Relaxed point defects in HgGa4As4S (I-4)

Each is one defect in a periodic cell, named by the atoms that it adds and removes. Nearby atoms may have rearranged, and its site needn't be the most stable one. Unless it was free, the lattice is the bulk crystal's, which may come from another functional.

One S vacancy (As20Ga20Hg5S4, charge +2), relaxed in r2SCAN:
49
Lattice="0 9.034 -5.719 9.034 0 -5.719 -4.517 -4.517 -8.5785" pbc="T T T"
Ga 1.741 3.593 -17.201
As 3.564 2.687 -15.855
S -0.019 4.496 -15.717
Ga 2.351 1.083 -14.602
Ga -0.961 2.729 -14.302
Hg 4.536 4.569 -14.32
As 0.876 1.926 -12.931
As 2.581 -3.615 -12.818
As -2.658 3.547 -12.781
As 6.47 3.659 -12.829
As 2.655 5.449 -12.792
Hg -0.034 -0.018 -11.46
Ga -3.659 1.769 -11.46
Ga 1.802 3.636 -11.467
Ga -1.817 5.377 -11.462
Ga 7.263 5.514 -11.48
Ga 3.633 7.216 -11.425
Ga 5.606 2.198 -11.151
Ga 3.428 -2.177 -11.112
As -3.515 -2.651 -10.126
As 5.526 -2.546 -10.095
As 3.511 2.535 -10.109
As 5.463 6.376 -10.098
S -0.005 4.508 -10.019
As 1.811 -0.98 -9.86
As -1.919 1.016 -9.927
As 7.212 0.98 -9.897
Ga -2.322 -1.048 -8.866
Hg -4.492 -4.482 -8.57
Ga -0.843 2.727 -8.559
Ga 8.22 2.765 -8.573
Hg 4.496 4.461 -8.61
Ga 0.903 6.304 -8.592
Ga 0.893 -2.785 -8.516
Ga 6.322 -0.837 -8.547
Ga 2.749 0.836 -8.545
As -0.911 7.193 -7.257
As -0.902 -1.924 -7.168
As 0.995 1.914 -7.244
S 4.531 0 -7.113
As 6.446 3.527 -7.086
As 2.622 5.462 -7.098
Hg 0.05 0.052 -5.742
Ga 5.387 1.841 -5.68
Ga 1.811 3.635 -5.742
As 3.534 2.607 -4.368
S 0 4.531 -4.311
As 1.9 -0.992 -4.241
Ga 2.733 0.837 -2.914

One S vacancy (As20Ga20Hg5S4, charge -2), relaxed in r2SCAN:
49
Lattice="0 9.034 -5.719 9.034 0 -5.719 -4.517 -4.517 -8.5785" pbc="T T T"
Ga 1.842 3.522 -17.05
S -0.015 4.498 -15.657
As 3.508 2.369 -15.599
Hg 4.49 4.561 -14.472
Ga -0.924 2.672 -14.27
Ga 2.778 0.419 -13.855
As 0.953 1.881 -12.955
As 6.42 3.623 -12.873
As -2.663 3.561 -12.795
As 2.647 5.483 -12.775
As 2.587 -3.643 -12.749
Ga 3.399 -1.458 -11.851
Ga 5.65 1.464 -11.853
Ga 1.875 3.569 -11.479
Ga 7.268 5.422 -11.475
Ga -1.856 5.484 -11.489
Hg -0.006 0.013 -11.405
Ga -3.66 1.841 -11.352
Ga 3.64 7.257 -11.395
As 5.291 -2.476 -10.32
As 3.732 2.43 -10.31
S 0.035 4.572 -10.053
As 5.501 6.401 -10.081
As -3.489 -2.315 -9.88
As 1.897 -1.003 -9.931
As -1.881 1.006 -9.913
As 7.188 1.002 -9.941
Hg -4.507 -4.39 -8.66
Ga 6.322 -0.924 -8.731
Ga 2.708 0.915 -8.694
Hg 4.506 4.388 -8.713
Ga -0.87 2.824 -8.635
Ga 0.903 6.341 -8.571
Ga 0.895 -2.714 -8.535
Ga 8.165 2.705 -8.467
Ga -2.78 -0.398 -8.095
As 0.968 1.921 -7.286
As -0.963 7.176 -7.265
As -0.943 -1.855 -7.23
S 4.487 -0.054 -7.177
As 2.639 5.426 -7.122
As 6.339 3.485 -7.037
Hg 0.078 -0.003 -5.689
Ga 5.389 1.662 -5.716
Ga 1.809 3.605 -5.737
As 3.567 2.599 -4.359
S 0.009 4.519 -4.282
As 1.957 -0.896 -4.121
Ga 2.681 1.014 -2.738

One S vacancy (As20Ga20Hg5S4, charge +1, atomic moments summing to 0.4 μB), relaxed in r2SCAN:
49
Lattice="0 9.034 -5.719 9.034 0 -5.719 -4.517 -4.517 -8.5785" pbc="T T T"
Ga 1.762 3.571 -17.175
As 3.561 2.648 -15.822
S -0.007 4.503 -15.717
Ga 2.709 0.958 -14.325
Ga -0.91 2.716 -14.297
Hg 4.523 4.555 -14.322
As 0.953 1.934 -12.952
As 2.591 -3.63 -12.809
As -2.629 3.554 -12.8
As 6.438 3.622 -12.827
As 2.632 5.465 -12.788
Hg 0.005 0.014 -11.495
Ga -1.811 5.395 -11.468
Ga 7.255 5.456 -11.467
Ga -3.65 1.81 -11.445
Ga 5.431 1.907 -11.433
Ga 1.801 3.633 -11.441
Ga 3.629 7.231 -11.429
Ga 3.458 -2.105 -11.175
As -3.555 -2.618 -10.138
As 5.516 -2.562 -10.095
As 3.55 2.586 -10.091
As 5.464 6.38 -10.099
As -1.891 1.015 -9.961
As 7.128 0.993 -9.957
S -0.003 4.528 -10.014
As 1.825 -0.961 -9.879
Ga -2.449 -0.979 -8.798
Hg -4.486 -4.486 -8.596
Ga 6.335 -0.838 -8.582
Ga 2.734 0.884 -8.574
Ga -0.873 2.749 -8.572
Ga 8.133 2.749 -8.582
Hg 4.518 4.495 -8.566
Ga 0.897 6.326 -8.577
Ga 0.883 -2.754 -8.537
As -0.924 -1.902 -7.185
As 0.969 1.916 -7.246
As -0.939 7.168 -7.245
S 4.521 0.002 -7.13
As 2.613 5.469 -7.08
As 6.445 3.568 -7.034
Hg 0.026 0.047 -5.706
Ga 5.401 1.815 -5.696
Ga 1.801 3.626 -5.736
As 3.549 2.612 -4.37
S -0.004 4.527 -4.296
As 1.908 -0.967 -4.22
Ga 2.735 0.875 -2.887

One S vacancy (As20Ga20Hg5S4, charge -1, atomic moments summing to 0.6 μB), loosely relaxed in r2SCAN:
49
Lattice="0 9.034 -5.719 9.034 0 -5.719 -4.517 -4.517 -8.5785" pbc="T T T"
Ga 1.818 3.546 -17.077
As 3.528 2.455 -15.665
S -0.012 4.504 -15.665
Hg 4.494 4.565 -14.411
Ga -0.909 2.675 -14.27
Ga 2.799 0.595 -14.033
As 0.96 1.875 -12.93
As 6.424 3.615 -12.867
As 2.597 -3.643 -12.775
As -2.641 3.561 -12.796
As 2.628 5.498 -12.782
Ga 5.57 1.554 -11.753
Ga 3.513 -1.599 -11.715
Ga 1.867 3.59 -11.474
Ga 7.262 5.416 -11.465
Ga -1.809 5.465 -11.493
Hg -0.029 0.006 -11.401
Ga -3.643 1.835 -11.374
Ga 3.635 7.258 -11.402
As 5.372 -2.527 -10.254
As 3.706 2.476 -10.259
As 5.495 6.409 -10.086
As 7.187 0.977 -9.96
S 0.038 4.55 -10.045
As -3.515 -2.38 -9.925
As 1.901 -0.976 -9.947
As -1.916 0.979 -9.895
Ga 6.332 -0.913 -8.696
Ga 2.723 0.916 -8.667
Hg 4.494 4.441 -8.676
Ga 0.882 -2.703 -8.558
Ga -0.878 2.796 -8.634
Ga 0.906 6.332 -8.577
Ga 8.15 2.704 -8.5
Ga -2.872 -0.519 -8.177
As 0.968 1.921 -7.289
As -0.958 7.15 -7.265
As -0.962 -1.84 -7.235
S 4.494 -0.037 -7.173
As 2.63 5.431 -7.102
As 6.358 3.491 -7.039
Hg 0.092 0.004 -5.707
Ga 5.387 1.693 -5.704
Ga 1.799 3.6 -5.729
As 3.555 2.598 -4.356
S 0.004 4.512 -4.283
As 1.949 -0.905 -4.135
Ga 2.69 0.986 -2.754
Hg 0.014 0.078 -0.085

One S vacancy (As20Ga20Hg5S4, charge -3, atomic moments summing to 0.6 μB), loosely relaxed in r2SCAN:
49
Lattice="0 9.034 -5.719 9.034 0 -5.719 -4.517 -4.517 -8.5785" pbc="T T T"
Ga 1.844 3.553 -17.08
S -0.015 4.499 -15.671
As 3.504 2.415 -15.63
Hg 4.546 4.545 -14.456
Ga -0.928 2.696 -14.246
Ga 2.898 0.572 -13.785
As 0.929 1.891 -12.924
As 2.586 -3.613 -12.759
As -2.675 3.553 -12.768
As 6.436 3.614 -12.845
As 2.661 5.47 -12.795
Ga 3.62 -1.451 -11.987
Ga 5.44 1.492 -11.932
Ga 1.847 3.589 -11.459
Ga 7.264 5.442 -11.483
Ga -1.813 5.47 -11.48
Ga 3.643 7.25 -11.424
Hg -0.012 0.013 -11.344
Ga -3.641 1.815 -11.324
As 5.343 -2.499 -10.299
As 3.704 2.5 -10.257
As 5.498 6.412 -10.086
As 1.994 -1.025 -10.019
As 7.098 1.048 -9.996
S 0.025 4.544 -10.017
As -3.493 -2.386 -9.929
As -1.944 0.903 -9.832
Ga 6.338 -0.893 -8.75
Ga 2.698 0.896 -8.715
Ga 0.934 -2.682 -8.568
Ga -0.893 2.758 -8.619
Hg 4.549 4.413 -8.645
Ga 0.911 6.329 -8.57
Ga 8.14 2.679 -8.474
Ga -2.955 -0.557 -8
As -0.935 -1.881 -7.255
As 0.971 1.901 -7.279
As -0.958 7.18 -7.283
S 4.498 -0.034 -7.184
As 2.639 5.442 -7.097
As 6.405 3.558 -6.98
Hg 9.028 0.104 -5.785
Hg 0.002 0.001 -5.687
Ga 5.406 1.712 -5.726
Ga 1.805 3.603 -5.736
As 3.568 2.606 -4.359
S 0.001 4.52 -4.283
As 1.935 -0.921 -4.17
Ga 2.668 0.971 -2.785

One As vacancy (As19Ga20Hg5S5, charge +3), relaxed in r2SCAN:
49
Lattice="0 9.034 -5.719 9.034 0 -5.719 -4.517 -4.517 -8.5785" pbc="T T T"
Ga 1.771 3.613 -17.103
As 3.559 2.554 -15.79
S -0.014 4.519 -15.705
Hg 4.262 4.655 -14.538
Ga 2.682 0.884 -14.279
Ga -0.903 2.739 -14.295
As 0.927 1.896 -12.954
S 4.474 -0.085 -12.856
As 2.593 -3.616 -12.766
As -2.649 3.573 -12.83
As 2.654 5.511 -12.759
Ga 1.818 3.618 -11.54
Ga -1.809 5.392 -11.492
Ga 3.597 -1.875 -11.412
Hg -0.003 0.021 -11.4
Ga -3.616 1.852 -11.446
Ga 3.665 7.29 -11.434
Ga 7.461 5.916 -11.21
Ga 5.122 1.362 -11.115
As -3.583 -2.606 -10.122
As 5.53 -2.582 -10.111
S 0.042 4.54 -10.082
As 7.192 0.981 -9.999
As 3.486 2.661 -10.035
As 5.446 6.414 -10.043
As 1.902 -0.965 -9.922
As -1.981 0.957 -9.899
Ga -0.536 2.565 -8.927
Ga 0.916 -2.729 -8.576
Ga -2.709 -0.952 -8.573
Ga 6.286 -0.828 -8.613
Ga 2.696 0.875 -8.557
Ga 8.102 2.757 -8.563
Ga 0.993 6.306 -8.62
Hg 4.587 4.477 -8.512
As -0.916 7.157 -7.378
As -0.944 -1.945 -7.252
As 0.946 1.911 -7.174
S 4.53 0.023 -7.131
As 2.652 5.485 -7.093
As 6.43 3.527 -7.013
Hg 0.03 -0.097 -5.768
Hg 8.995 0.035 -5.752
Ga 1.832 3.678 -5.743
Ga 5.398 1.804 -5.646
As 3.54 2.653 -4.343
S -0.006 4.559 -4.304
As 1.935 -0.933 -4.227
Ga 2.721 0.916 -2.864

One As vacancy (As19Ga20Hg5S5, charge -3), loosely relaxed in r2SCAN:
49
Lattice="0 9.034 -5.719 9.034 0 -5.719 -4.517 -4.517 -8.5785" pbc="T T T"
Ga 1.797 3.556 -17.214
As 3.584 2.587 -15.795
S -0.008 4.502 -15.722
As 5.408 6.262 -15.687
Ga 2.752 0.821 -14.318
Ga -0.892 2.705 -14.271
Hg 5.066 3.917 -13.94
As 0.992 1.905 -12.957
As 7.914 7.016 -12.967
S 4.507 -0.085 -12.876
As 2.797 5.393 -12.895
As 2.61 -3.585 -12.788
As -2.603 3.532 -12.747
Ga 7.202 4.77 -11.746
Ga 5.52 2.617 -11.5
Ga 1.816 3.687 -11.466
Ga 3.654 -1.831 -11.421
Hg -0.056 0.094 -11.36
Ga -3.568 1.733 -11.36
Ga -1.825 5.456 -11.437
Ga 3.641 7.199 -11.436
As 5.582 6.391 -10.227
As 7.051 1.093 -10.081
As 3.508 2.634 -10.079
S 0.023 4.607 -10.075
As -3.568 -2.689 -10.049
As 1.895 -0.952 -9.931
As -1.865 1.074 -9.76
Ga 6.305 -0.85 -8.717
Hg 4.46 4.642 -8.663
Ga -2.738 -0.889 -8.598
Ga 2.629 0.947 -8.564
Ga 8.172 2.679 -8.574
Ga 0.823 6.404 -8.579
Ga 0.965 -2.743 -8.54
Ga -1.235 3.196 -8.337
As 0.81 2.054 -7.287
As -0.931 -1.909 -7.243
S 4.474 0.033 -7.156
As 6.375 3.555 -7.129
As 2.566 5.506 -7.075
Hg -0.008 0.092 -5.772
Ga 5.425 1.803 -5.725
Ga 1.797 3.616 -5.713
Hg -0.046 8.855 -5.726
As 3.598 2.661 -4.361
As 1.888 -0.922 -4.26
S 0.12 4.468 -4.186
Ga 2.717 0.924 -2.898

One As vacancy (As19Ga20Hg5S5, charge +1), relaxed in r2SCAN:
49
Lattice="0 9.034 -5.719 9.034 0 -5.719 -4.517 -4.517 -8.5785" pbc="T T T"
Ga 1.835 3.46 -17.312
As 3.542 2.504 -15.828
S 0.025 4.46 -15.774
Hg 4.216 4.604 -14.53
Ga 2.656 0.857 -14.277
Ga -0.904 2.726 -14.323
As 0.915 1.9 -12.94
As 2.605 -3.619 -12.809
S 4.453 -0.09 -12.833
As -2.607 3.558 -12.794
As 2.597 5.459 -12.733
Ga 7.378 5.072 -11.986
Ga -1.771 5.398 -11.454
Ga 3.57 -1.899 -11.384
Ga -3.574 1.796 -11.415
Ga 1.748 3.591 -11.441
Ga 3.712 7.223 -11.441
Hg -0.043 0.134 -11.267
Ga 5.121 1.371 -11.096
As 5.64 6.226 -10.381
As -3.543 -2.562 -10.116
As 5.516 -2.603 -10.083
As 7.204 0.953 -9.995
As 3.491 2.671 -9.995
S 0.006 4.587 -9.979
As 1.885 -0.973 -9.887
As -1.898 1.211 -9.705
Hg -4.463 -4.459 -8.581
Ga 0.891 -2.774 -8.582
Ga 6.337 -0.854 -8.585
Ga -2.677 -0.829 -8.618
Ga 8.152 2.775 -8.6
Hg 4.573 4.686 -8.604
Ga 0.94 6.417 -8.625
Ga 2.647 0.899 -8.541
Ga -1.002 3.113 -8.203
As -0.961 -1.935 -7.26
As -0.91 7.19 -7.276
As 0.916 1.976 -7.17
S 4.513 0.037 -7.128
As 6.4 3.552 -7.089
As 2.613 5.482 -7.1
Hg 0.099 -0.071 -5.801
Ga 5.41 1.834 -5.678
Ga 1.866 3.633 -5.679
As 3.623 2.715 -4.285
S 0.035 4.506 -4.326
As 2.012 -0.912 -4.245
Ga 2.761 0.95 -2.875

One As vacancy (As19Ga20Hg5S5, charge -1), loosely relaxed in r2SCAN:
49
Lattice="0 9.034 -5.719 9.034 0 -5.719 -4.517 -4.517 -8.5785" pbc="T T T"
Ga 1.879 3.481 -17.275
S 0.007 4.467 -15.776
As 3.601 2.634 -15.732
As 5.396 6.196 -15.573
Ga 2.691 0.845 -14.336
Ga -0.899 2.72 -14.309
Hg 4.947 3.773 -13.542
As 0.954 1.92 -12.954
As 2.598 -3.596 -12.796
S 4.455 -0.15 -12.837
As -2.605 3.546 -12.771
As 2.726 5.381 -12.845
Ga 7.388 5.185 -12.024
Ga 5.163 1.906 -11.641
Ga 3.691 7.193 -11.498
Ga -3.611 1.798 -11.37
Ga 1.76 3.661 -11.425
Ga -1.882 5.441 -11.403
Ga 3.596 -1.938 -11.293
Hg -0.051 0.17 -11.297
As 5.644 6.269 -10.359
As -3.558 -2.567 -10.142
As 7.025 1.084 -10.148
As 3.463 2.601 -10.046
S -0.022 4.621 -9.994
As 1.844 -0.976 -9.877
As -1.887 1.202 -9.693
Ga 6.272 -0.82 -8.765
Ga 8.124 2.732 -8.658
Hg 4.509 4.609 -8.7
Hg -4.462 -4.475 -8.566
Ga -2.704 -0.838 -8.604
Ga 0.922 6.434 -8.63
Ga 0.918 -2.799 -8.548
Ga 2.626 0.906 -8.548
Ga -1.032 3.183 -8.189
As -0.951 7.303 -7.368
As -0.969 -1.951 -7.236
S 4.493 0.052 -7.157
As 0.88 1.985 -7.176
As 6.378 3.556 -7.137
As 2.612 5.495 -7.118
Hg -0.014 -0.011 -5.743
Ga 5.413 1.842 -5.705
Ga 1.844 3.644 -5.704
As 1.983 -0.915 -4.297
As 3.614 2.72 -4.308
S 0.034 4.529 -4.326
Ga 2.748 0.937 -2.906

One As vacancy (As19Ga20Hg5S5, charge +2, atomic moments summing to 0.5 μB), relaxed in r2SCAN:
49
Lattice="0 9.034 -5.719 9.034 0 -5.719 -4.517 -4.517 -8.5785" pbc="T T T"
Ga 1.782 3.609 -17.092
As 3.557 2.525 -15.775
As 5.517 6.421 -15.803
S -0.008 4.516 -15.689
Hg 4.282 4.598 -14.474
Ga 2.707 0.827 -14.258
Ga -0.884 2.724 -14.279
S 4.483 -0.099 -12.853
As 0.96 1.905 -12.945
As 2.595 -3.612 -12.752
As -2.633 3.568 -12.817
As 2.641 5.493 -12.734
Ga 5.334 1.843 -11.558
Ga 1.831 3.607 -11.464
Ga -1.807 5.407 -11.481
Ga 3.617 -1.856 -11.407
Hg 0.014 0.015 -11.426
Ga -3.611 1.845 -11.436
Ga 3.662 7.283 -11.427
Ga 7.434 5.898 -11.211
As -3.586 -2.619 -10.113
As 3.537 2.589 -10.089
As 7.096 1.046 -10.017
S 0.026 4.536 -10.046
As 5.43 6.404 -10.015
As 1.898 -0.984 -9.923
As -1.971 0.919 -9.908
Ga -0.568 2.55 -8.896
Ga 6.271 -0.797 -8.655
Ga 0.91 -2.724 -8.552
Ga 2.716 0.867 -8.593
Ga 8.098 2.728 -8.568
Ga 0.983 6.313 -8.581
Ga -2.751 -0.959 -8.547
Hg 4.528 4.409 -8.549
As -0.947 7.165 -7.374
As -0.945 -1.916 -7.227
As 0.957 1.883 -7.184
S 4.526 0.015 -7.127
As 2.66 5.475 -7.077
As 6.409 3.52 -7.028
Hg -0.04 -0.041 -5.678
Hg 8.994 0.016 -5.737
Ga 1.827 3.654 -5.748
Ga 5.4 1.796 -5.648
As 3.535 2.631 -4.338
S -0.003 4.554 -4.309
As 1.922 -0.944 -4.224
Ga 2.714 0.896 -2.854

One As vacancy (As19Ga20Hg5S5, charge -2, atomic moments summing to 0.6 μB), loosely relaxed in r2SCAN:
49
Lattice="0 9.034 -5.719 9.034 0 -5.719 -4.517 -4.517 -8.5785" pbc="T T T"
Ga 1.848 3.541 -17.216
As 3.629 2.642 -15.742
S 0.002 4.499 -15.74
As 5.42 6.21 -15.6
Ga 2.712 0.861 -14.343
Ga -0.897 2.723 -14.29
Hg -4.492 4.471 -14.283
Hg 5.03 3.734 -13.583
As 0.972 1.923 -12.955
As 2.795 5.387 -12.871
As 2.611 -3.582 -12.787
S 4.477 -0.133 -12.842
As -2.599 3.541 -12.747
Ga 7.274 5.079 -11.928
Ga 5.192 1.956 -11.613
Ga 3.678 7.206 -11.461
Hg -0.038 0.111 -11.351
Ga -3.591 1.748 -11.375
Ga 1.782 3.694 -11.45
Ga -1.843 5.451 -11.409
Ga 3.639 -1.911 -11.316
As 5.62 6.363 -10.263
As -3.573 -2.62 -10.114
As 7.032 1.094 -10.127
As 3.459 2.615 -10.043
S 0.024 4.633 -10.048
As 1.872 -0.962 -9.894
As -1.871 1.106 -9.761
Ga 6.293 -0.826 -8.757
Hg 4.494 4.627 -8.694
Ga -2.705 -0.877 -8.622
Ga 8.136 2.734 -8.634
Ga 0.887 6.434 -8.616
Ga 0.956 -2.769 -8.532
Ga 2.605 0.931 -8.538
Ga -1.173 3.167 -8.302
As -1.004 7.225 -7.33
As -0.949 -1.931 -7.239
S 4.488 0.052 -7.163
As 0.82 2.04 -7.234
As 6.379 3.566 -7.132
As 2.595 5.511 -7.105
Hg -0.008 0.046 -5.768
Ga 5.424 1.826 -5.716
Ga 1.813 3.645 -5.718
As 3.601 2.69 -4.352
As 1.94 -0.905 -4.287
S 0.057 4.516 -4.272
Ga 2.737 0.938 -2.905

One As vacancy (As19Ga20Hg5S5, charge -4, atomic moments summing to 0.6 μB), loosely relaxed in r2SCAN:
49
Lattice="0 9.034 -5.719 9.034 0 -5.719 -4.517 -4.517 -8.5785" pbc="T T T"
Ga 1.772 3.543 -17.211
As 3.58 2.637 -15.782
S -0.028 4.51 -15.692
As 5.428 6.333 -15.73
Ga 2.74 0.858 -14.335
Ga -0.908 2.699 -14.255
Hg 5.037 4.138 -13.978
S 4.48 -0.064 -12.897
As 0.982 1.912 -12.947
As 2.749 5.417 -12.887
As 2.61 -3.589 -12.776
As -2.61 3.533 -12.725
Ga 7.074 4.748 -11.85
Ga 5.599 2.491 -11.701
Ga 3.648 -1.81 -11.438
Ga -3.595 1.719 -11.353
Ga 1.826 3.684 -11.444
Ga -1.799 5.458 -11.427
Ga 3.643 7.191 -11.42
Hg 8.991 8.869 -11.44
Hg -0.058 0.096 -11.34
As 3.583 2.602 -10.153
As 5.592 6.381 -10.242
S 0.024 4.583 -10.055
As -3.566 -2.685 -10.049
As 7.049 1.076 -10.03
As 1.909 -0.943 -9.923
As -1.89 1.062 -9.754
Ga 6.376 -0.862 -8.675
Hg 4.459 4.604 -8.7
Ga -2.754 -0.892 -8.592
Ga 2.691 0.966 -8.571
Ga 8.173 2.682 -8.573
Ga 0.837 6.364 -8.569
Ga 0.933 -2.714 -8.531
Ga -1.322 3.134 -8.23
As 0.857 2.033 -7.31
As -0.947 -1.878 -7.223
As -1.081 6.978 -7.212
S 4.522 0.007 -7.146
As 6.379 3.561 -7.122
As 2.591 5.481 -7.071
Hg -0.007 0.136 -5.741
Ga 5.435 1.796 -5.722
Ga 1.794 3.595 -5.706
As 3.605 2.65 -4.35
As 1.887 -0.937 -4.242
S 0.095 4.466 -4.2
Ga 2.718 0.911 -2.889

One Hg vacancy (As20Ga20Hg4S5, charge -2), relaxed in r2SCAN:
49
Lattice="0 9.034 -5.719 9.034 0 -5.719 -4.517 -4.517 -8.5785" pbc="T T T"
Ga 1.834 3.692 -17.226
As 3.55 2.606 -15.839
S -0.009 4.522 -15.731
Hg 4.524 4.524 -14.351
Ga 2.7 0.91 -14.323
Ga -0.994 2.768 -14.235
As 2.879 -3.697 -12.962
As 0.921 1.931 -12.962
As -2.877 3.702 -12.992
S 4.516 0.004 -12.872
As 6.433 3.587 -12.792
As 2.616 5.467 -12.798
Ga 3.624 -1.882 -11.474
Hg -0.007 0.001 -11.458
Ga -3.596 1.89 -11.506
Ga -1.847 5.361 -11.534
Ga 7.291 5.49 -11.505
Ga 5.432 1.808 -11.431
Ga 1.785 3.628 -11.446
Ga 3.63 7.223 -11.415
As 5.521 -2.588 -10.094
As 3.563 2.615 -10.098
As 5.497 6.418 -10.093
As 1.91 -0.99 -9.959
As -1.936 0.949 -9.968
S -0.033 4.506 -10.002
As -3.702 -2.868 -9.886
As 7.131 0.964 -9.907
Ga -2.762 -0.967 -8.683
Ga 0.877 -2.721 -8.573
Ga 2.736 0.87 -8.613
Ga -0.905 2.689 -8.574
Hg 4.532 4.532 -8.572
Ga 6.417 -0.929 -8.533
Ga 8.204 2.679 -8.491
Ga 0.832 6.353 -8.511
As -0.972 -1.884 -7.249
As 0.97 1.884 -7.247
S 4.521 -0.021 -7.132
As 2.617 5.474 -7.073
As 6.405 3.54 -7.047
As -0.816 7.361 -7.044
Hg 0.001 -0.006 -5.702
Ga 1.825 3.612 -5.738
Ga 5.501 1.75 -5.61
As 3.563 2.568 -4.351
S 0.015 4.493 -4.274
As 1.91 -0.97 -4.191
Ga 2.616 0.926 -2.805

One Ga vacancy (As20Ga19Hg5S5, charge -3), relaxed in r2SCAN:
49
Lattice="0 9.034 -5.719 9.034 0 -5.719 -4.517 -4.517 -8.5785" pbc="T T T"
Ga 1.831 3.64 -17.15
As 3.579 2.567 -15.816
S 0 4.513 -15.734
Ga -0.928 2.771 -14.269
Hg 4.578 4.492 -14.337
Ga 2.738 0.883 -14.246
As 0.926 1.913 -12.956
As 2.662 -3.551 -12.787
S 4.414 0.043 -12.789
As 6.448 3.508 -12.784
As -2.668 3.582 -12.783
As 2.671 5.451 -12.803
Ga 7.275 5.392 -11.472
Ga -1.718 5.478 -11.547
Ga 3.595 -1.71 -11.419
Ga 5.352 1.764 -11.432
Ga 1.804 3.627 -11.45
Ga 3.633 7.223 -11.419
Hg -0.134 0.12 -11.349
Ga -3.489 1.77 -11.348
As 5.486 -2.622 -10.151
As 5.522 6.436 -10.101
As -3.365 -2.338 -9.997
As 7.139 0.936 -9.97
As 3.557 2.648 -10.048
S 0.027 4.52 -9.999
As 1.846 -0.98 -9.9
As -2.052 0.712 -9.723
Hg -4.426 -4.334 -8.734
Ga -0.94 2.6 -8.671
Ga 6.334 -0.921 -8.64
Ga 2.677 0.895 -8.594
Ga 0.914 6.319 -8.58
Ga 8.269 2.595 -8.534
Hg 4.583 4.537 -8.549
Ga 0.842 -2.69 -8.439
As -1.183 -1.898 -7.463
As 0.919 1.888 -7.226
As -0.932 7.155 -7.226
S 4.528 -0.013 -7.147
As 6.489 3.53 -7.07
As 2.631 5.48 -7.06
Hg -0.09 -0.183 -5.874
Ga 5.435 1.813 -5.686
Ga 1.806 3.602 -5.74
As 3.583 2.624 -4.364
S 0.018 4.508 -4.29
As 1.883 -0.955 -4.245
Ga 2.615 0.93 -2.87

One Ga vacancy (As20Ga19Hg5S5, charge -2, atomic moments summing to 0.6 μB), loosely relaxed in r2SCAN:
49
Lattice="0 9.034 -5.719 9.034 0 -5.719 -4.517 -4.517 -8.5785" pbc="T T T"
Ga 1.838 3.63 -17.154
As 3.579 2.576 -15.806
S 0 4.498 -15.757
Ga -0.916 2.76 -14.279
Hg 4.592 4.497 -14.344
Ga 2.752 0.896 -14.225
As 0.929 1.914 -12.951
As 2.651 -3.544 -12.776
S 4.439 0.045 -12.785
As 6.445 3.521 -12.764
As -2.652 3.552 -12.782
As 2.657 5.455 -12.804
Ga -1.754 5.433 -11.525
Ga 7.259 5.406 -11.462
Ga 3.603 -1.699 -11.435
Hg -0.148 0.133 -11.354
Ga -3.508 1.761 -11.357
Ga 5.355 1.77 -11.409
Ga 1.792 3.627 -11.444
Ga 3.638 7.231 -11.438
As 5.487 -2.604 -10.146
As 5.505 6.437 -10.092
As -3.338 -2.448 -9.961
As 3.547 2.647 -10.046
S 0.02 4.52 -9.998
As 1.845 -0.971 -9.926
As 7.165 0.969 -9.929
As -2.062 0.706 -9.735
Hg -4.457 -4.391 -8.666
Ga -0.969 2.61 -8.667
Ga 6.336 -0.904 -8.631
Ga 2.668 0.894 -8.597
Ga 0.906 6.313 -8.581
Ga 0.867 -2.718 -8.523
Ga 8.289 2.674 -8.497
Hg 4.584 4.524 -8.545
As -1.137 -1.954 -7.455
S 4.524 -0.006 -7.153
As 0.909 1.902 -7.243
As -0.94 7.153 -7.23
As 2.63 5.483 -7.071
As 6.493 3.549 -7.049
Hg -0.114 -0.129 -5.881
Ga 5.44 1.809 -5.696
Ga 1.803 3.61 -5.748
As 3.591 2.64 -4.383
As 1.855 -0.961 -4.276
S 0.027 4.528 -4.291
Ga 2.656 0.923 -2.913

One interstitial S atom (As20Ga20Hg5S6, charge -2), loosely relaxed in r2SCAN:
51
Lattice="0 9.034 -5.719 9.034 0 -5.719 -4.517 -4.517 -8.5785" pbc="T T T"
Ga 1.751 3.658 -17.175
As 3.527 2.598 -15.87
S -0.034 4.528 -15.706
Hg 4.606 4.65 -14.679
Ga 2.704 0.833 -14.421
Ga -0.934 2.717 -14.292
Hg 4.518 -4.376 -14.07
As 1.005 1.869 -13.082
As 2.83 5.559 -13.042
S 4.464 0.014 -12.89
As 2.532 -3.444 -12.694
As -2.557 3.583 -12.688
As 6.098 3.465 -12.563
Ga 2.238 3.562 -11.844
Hg -0.093 0.156 -11.454
Ga 7.148 5.41 -11.468
Ga -3.634 1.779 -11.431
Ga 3.575 7.223 -11.416
Ga 3.5 -1.633 -11.345
Ga 5.467 1.625 -11.209
Ga -1.392 5.21 -11.245
S 0.735 4.423 -10.493
As 5.517 -2.391 -10.327
As 3.592 2.515 -10.09
As 5.425 6.443 -10.061
As -3.558 -2.618 -10.042
As 1.746 -0.855 -9.897
As 7.254 0.812 -9.853
As -1.965 0.986 -9.844
S -1.401 5.032 -8.863
Ga 2.552 0.985 -8.552
Ga 8.143 2.662 -8.563
Hg 4.409 4.518 -8.613
Ga 0.72 6.18 -8.583
Ga 0.885 -2.677 -8.536
Ga 6.28 -0.954 -8.479
Ga -2.715 -0.923 -8.526
Ga -1.182 2.795 -8.388
As -0.962 -1.996 -7.159
As 0.806 1.984 -7.197
S 4.411 0.045 -7.099
As 6.374 3.51 -7.142
As 2.531 5.475 -7.067
As -0.937 7.297 -7.002
Hg 0.099 -0.06 -5.774
Ga 5.357 1.82 -5.699
Ga 1.75 3.633 -5.701
As 3.519 2.655 -4.339
S -0.033 4.49 -4.251
As 1.87 -1.036 -4.141
Ga 2.679 0.883 -2.879
